Relaxed crystal structures

MnNbCl6 (P-31c), relaxed in r2SCAN:
{"group": "P-31c", "cell": {"a": 6.42, "c": 11.991}, "sites": [["Mn", "2a", 0, 0, 0.25], ["Nb", "2c", "1/3", "2/3", 0.25], ["Cl", "12i", 0.0375, 0.3444, 0.1336]]}

Ba2NbF8 (Cm), relaxed in r2SCAN:
{"group": "Cm", "cell": {"a": 6.385, "b": 15.496, "c": 4.172, "beta": 124.72}, "sites": [["Ba", "4b", 0, 0.1651, 0], ["Nb", "2a", 0.4881, 0, 0.0517], ["F", "2a", 0.1749, 0, 0.063], ["F", "2a", 0.6075, 0, 0.6643], ["F", "4b", 0.2686, 0.4138, 0.312], ["F", "4b", 0.2885, 0.1034, 0.7388], ["F", "4b", 0.5004, 0.2312, 0.4942]]}

Ba2NbF8 (Pnma), relaxed in r2SCAN:
{"group": "Pnma", "cell": {"a": 8.632, "b": 5.888, "c": 12.598}, "sites": [["Ba", "4c", 0.6743, 0.25, 0.4393], ["Ba", "4c", 0.0504, 0.25, 0.7097], ["Nb", "4c", 0.2113, 0.25, 0.3791], ["F", "8d", 0.4068, 0.0293, 0.3905], ["F", "8d", 0.1998, 0.0275, 0.2456], ["F", "8d", 0.1246, -0.0391, 0.4372], ["F", "4c", 0.2684, 0.25, 0.5432], ["F", "4c", -0.0219, 0.25, 0.3363]]}

BaF2 (Fm-3m), no spin, relaxed in r2SCAN:
{"group": "Fm-3m", "cell": {"a": 6.194}, "sites": [["Ba", "4a", 0, 0, 0], ["F", "8c", 0.25, 0.25, 0.25]]}
